Relaxed surfaces of CaLaIn6 (Fm-3m)

Miller indices refer to the conventional cell with roughly a = 9.5 Å. A slab's termination, or an adsorbate's site, needn't be the most stable one. Unless it was free, the lattice is the bulk crystal's, which may come from another functional.

A (111) slab (3 Ca, 18 In and 3 La atoms), relaxed in r2SCAN with the first 8 atoms held:
24
Lattice="6.7002 0 0 -3.3501 5.8026 0 0 0 29.3168" pbc="T T F"
La 0 0 13.291
In 3.35 0 13.291
In -1.675 2.901 13.291
In 1.675 2.901 13.291
In 0 1.934 16.026
Ca 3.35 1.934 16.026
In -1.675 4.835 16.026
In 1.675 4.835 16.026
In 0 1.873 7.791
In -1.728 4.866 7.791
In 1.728 4.866 7.791
La 3.35 1.934 7.865
In 1.655 0.955 10.527
In 5.046 0.955 10.527
In 3.35 3.892 10.527
Ca 0 3.868 10.57
La 0 3.868 18.722
In 1.707 0.985 18.791
In 4.994 0.985 18.791
In 3.35 3.832 18.791
Ca 0 0 21.486
In 3.35 0.092 21.539
In 1.755 2.855 21.539
In 4.945 2.855 21.539

A (100) slab (3 Ca, 18 In and 3 La atoms), relaxed in r2SCAN with the first 8 atoms held:
24
Lattice="6.7002 0 0 0 6.7002 0 0 0 27.4845" pbc="T T F"
In 1.675 1.675 12.558
In 5.025 1.675 12.558
In 1.675 5.025 12.558
In 5.025 5.025 12.558
La 0 0 14.927
In 3.35 0 14.927
In 0 3.35 14.927
Ca 3.35 3.35 14.927
In 1.641 1.641 7.788
In 5.059 1.641 7.788
In 1.641 5.059 7.788
In 5.059 5.059 7.788
Ca 0 0 10.225
In 3.35 0 10.234
In 0 3.35 10.234
La 3.35 3.35 10.188
In 1.689 1.689 17.337
In 5.011 1.689 17.337
In 1.689 5.011 17.337
In 5.011 5.011 17.337
In 3.35 0 19.507
In 0 3.35 19.507
Ca 0 0 19.681
La 3.35 3.35 19.729

A (110) slab (4 Ca, 24 In and 4 La atoms), relaxed in r2SCAN:
32
Lattice="6.7002 0 0 0 9.4756 0 0 0 29.0405" pbc="T T F"
In 1.784 2.369 8.046
In 4.917 2.369 8.046
In 3.35 0.072 9.442
In 3.35 4.693 9.453
La 0 4.753 9.482
Ca 0 9.471 9.52
In 1.72 7.109 11.02
In 4.981 7.109 11.02
In 1.687 2.381 11.214
In 5.014 2.381 11.214
In 0 4.811 12.796
In 0 9.353 12.838
Ca 3.35 4.778 12.852
La 3.35 9.446 12.893
In 1.656 2.354 14.494
In 5.044 2.354 14.494
In 1.694 7.092 14.547
In 5.006 7.092 14.547
La 0 4.708 16.147
Ca 0 0.04 16.189
In 3.35 0.074 16.245
In 3.35 4.615 16.202
In 1.663 7.119 17.826
In 5.037 7.119 17.826
In 1.631 2.372 18.021
In 5.07 2.372 18.021
Ca 3.35 4.734 19.521
La 3.35 0.016 19.558
In 0 4.81 19.599
In 0 9.431 19.588
In 1.566 7.107 20.995
In 5.134 7.107 20.995

A (211) slab (6 Ca, 36 In and 6 La atoms), relaxed in r2SCAN:
48
Lattice="6.7002 0 0 0 16.4122 0 0 0 27.2451" pbc="T T F"
In 6.564 3.837 8.523
In 6.561 12.025 8.562
In 3.211 0.098 8.825
Ca 6.561 0.357 8.77
In 3.214 8.29 8.834
La 6.564 8.534 8.801
In 1.717 14.023 9.612
In 4.706 14.024 9.611
In 1.709 5.828 9.655
In 4.72 5.828 9.658
Ca 3.213 11.115 10.505
La 3.213 2.931 10.602
In 6.564 2.508 11.141
In 6.563 10.69 11.156
In 1.637 0.014 11.645
In 4.787 0.014 11.645
In 1.625 8.234 11.706
In 4.801 8.235 11.707
La 6.562 13.69 12.526
Ca 6.564 5.492 12.552
In 3.212 13.678 12.641
In 3.214 5.502 12.708
In 1.538 2.735 13.623
In 4.888 2.736 13.622
In 1.536 10.941 13.623
In 4.887 10.941 13.622
In 6.564 16.381 14.537
In 6.562 8.205 14.604
La 3.212 8.193 14.719
Ca 3.213 16.391 14.693
In 1.451 13.648 15.538
In 4.976 13.649 15.539
In 1.437 5.456 15.601
In 4.987 5.457 15.6
In 3.214 2.963 16.104
In 3.213 11.193 16.089
La 6.563 2.54 16.644
Ca 6.563 10.768 16.741
In 1.356 7.859 17.634
In 5.067 7.859 17.633
In 1.37 16.055 17.587
In 5.059 16.055 17.59
In 6.561 5.372 18.42
La 3.214 13.349 18.444
In 6.565 13.593 18.411
Ca 3.211 5.113 18.475
In 3.214 1.634 18.723
In 3.211 9.858 18.683
